Relaxed surfaces of NiBr2PtS2 (P-3m1)

Miller indices refer to the conventional cell with roughly a = 3.6 Å, c = 11.4 Å. A slab's termination, or an adsorbate's site, needn't be the most stable one. Unless it was free, the lattice is the bulk crystal's, which may come from another functional.

A (0001) slab (2 Br, 1 Ni, 1 Pt and 2 S atoms, net moment 2 μB), relaxed in r2SCAN+rVV10 with the first 2 atoms held:
6
Lattice="3.5776 0 0 -1.7888 3.0983 0 0 0 22.6105" pbc="T T F"
Br 0 2.066 9.989
S 1.789 1.033 13.072
Br 1.789 1.033 7.107
Ni 0 0 8.549
Pt 0 0 14.283
S 0 2.066 15.502

A (10-16) slab (14 Br, 7 Ni, 7 Pt and 14 S atoms, net moment 14 μB), relaxed in r2SCAN+rVV10:
42
Lattice="3.5776 0 0 0 21.8449 0 0 0 27.5182" pbc="T T F"
Br 0 4.049 7.184
S 1.789 14.879 7.775
Br 1.789 0.988 8.552
Ni 1.789 3.451 8.715
S 0 11.985 9.124
Pt 0 14.308 9.129
Br 0 20.105 10.209
Ni 0 0.809 10.326
Br 0 3.372 10.514
S 1.789 9.264 10.632
Pt 1.789 11.668 10.668
S 1.789 14.058 10.699
Br 1.789 17.42 11.963
Ni 1.789 19.961 11.988
Br 1.789 0.652 12.091
S 0 6.648 12.186
Pt 0 9.032 12.212
S 0 11.409 12.232
S 1.789 4.015 13.739
Pt 1.789 6.402 13.759
S 1.789 8.788 13.78
Br 0 14.8 13.761
Ni 0 17.324 13.759
Br 0 19.848 13.758
S 0 1.394 15.286
Pt 0 3.772 15.306
S 0 6.156 15.332
Br 1.789 12.151 15.428
Ni 1.789 14.687 15.53
Br 1.789 17.228 15.555
S 1.789 20.59 16.819
Pt 1.789 1.136 16.85
S 1.789 3.539 16.886
Br 0 9.431 17.004
Ni 0 11.994 17.192
Br 0 14.543 17.309
S 0 0.818 18.394
Pt 0 20.34 18.389
Ni 1.789 9.352 18.804
Br 1.789 11.815 18.966
S 1.789 19.769 19.743
Br 0 8.754 20.334

A (01-14) slab (12 Br, 6 Ni, 6 Pt and 12 S atoms, net moment 12 μB), relaxed in r2SCAN+rVV10:
36
Lattice="3.5776 0 0 0 16.8883 0 0 0 25.4536" pbc="T T F"
Br 1.789 1.495 7.051
S 1.789 9.942 7.421
Br 1.789 15.001 7.531
S 1.789 6.896 7.638
Ni 0 16.657 7.565
Pt 0 8.368 7.711
Br 0 3.895 9.18
S 0 12.248 9.445
Ni 1.789 2.165 9.537
Pt 1.789 10.68 9.706
Br 0 0.421 9.928
S 0 9.118 9.898
Br 1.789 6.257 11.32
S 1.789 14.546 11.461
Ni 0 4.52 11.653
Pt 0 12.981 11.718
Br 1.789 2.778 12.008
S 1.789 11.414 11.979
Br 0 8.59 13.446
S 0 16.842 13.475
Pt 1.789 15.275 13.736
Ni 1.789 6.848 13.8
S 0 13.711 13.993
Br 0 5.111 14.134
Br 1.789 10.947 15.526
S 1.789 2.25 15.555
Pt 0 0.688 15.748
Ni 0 9.203 15.917
S 1.789 16.008 16.009
Br 1.789 7.473 16.274
Pt 1.789 3 17.742
S 0 4.472 17.815
Ni 1.789 11.599 17.889
Br 0 13.256 17.923
S 0 1.426 18.033
Br 0 9.873 18.403

A (01-13) slab (20 Br, 10 Ni, 10 Pt and 20 S atoms, net moment 20 μB), relaxed in r2SCAN+rVV10:
60
Lattice="3.5776 0 0 0 29.5309 0 0 0 26.4644" pbc="T T F"
Br 0 8.974 7.044
Br 0 12.388 7.047
Ni 1.789 10.605 7.31
S 1.789 2.854 8.366
S 0 17.653 8.356
Pt 0 4.303 8.646
S 1.789 5.898 8.568
Pt 1.789 19.102 8.634
S 0 20.699 8.567
Br 1.789 14.459 9.483
Br 0 25.741 9.453
Br 0 29.152 9.482
Ni 0 12.696 9.6
Br 1.789 10.914 9.744
Ni 1.789 27.375 9.734
S 0 4.761 10.912
Pt 1.789 6.336 10.929
S 0 7.923 10.882
S 1.789 19.539 10.904
Pt 0 21.113 10.933
S 1.789 22.7 10.884
Br 1.789 1.695 11.915
Br 0 16.511 11.907
Ni 1.789 14.745 12.015
Ni 0 29.461 12.032
Br 0 12.97 12.134
Br 1.789 27.68 12.177
Pt 0 8.358 13.232
S 1.789 9.945 13.182
Pt 1.789 23.123 13.232
S 0 24.71 13.175
S 1.789 6.77 13.283
S 0 21.537 13.289
Br 0 3.746 14.33
Br 1.789 18.567 14.288
Ni 1.789 1.971 14.45
Ni 0 16.785 14.433
Br 1.789 15.02 14.55
Br 0 0.204 14.558
Pt 1.789 10.38 15.535
Pt 0 25.134 15.532
S 0 8.793 15.582
S 0 11.955 15.552
S 1.789 23.547 15.581
S 1.789 26.708 15.56
Br 1.789 5.802 16.72
Ni 1.789 18.872 16.73
Ni 0 4.02 16.864
Br 1.789 2.256 16.981
Br 0 17.095 16.983
Br 0 20.506 17.011
Pt 0 12.412 17.819
Pt 1.789 27.145 17.831
S 1.789 10.818 17.897
S 0 25.547 17.898
S 1.789 13.861 18.099
S 0 28.594 18.109
Ni 1.789 6.111 19.154
Br 0 4.327 19.417
Br 0 7.742 19.42
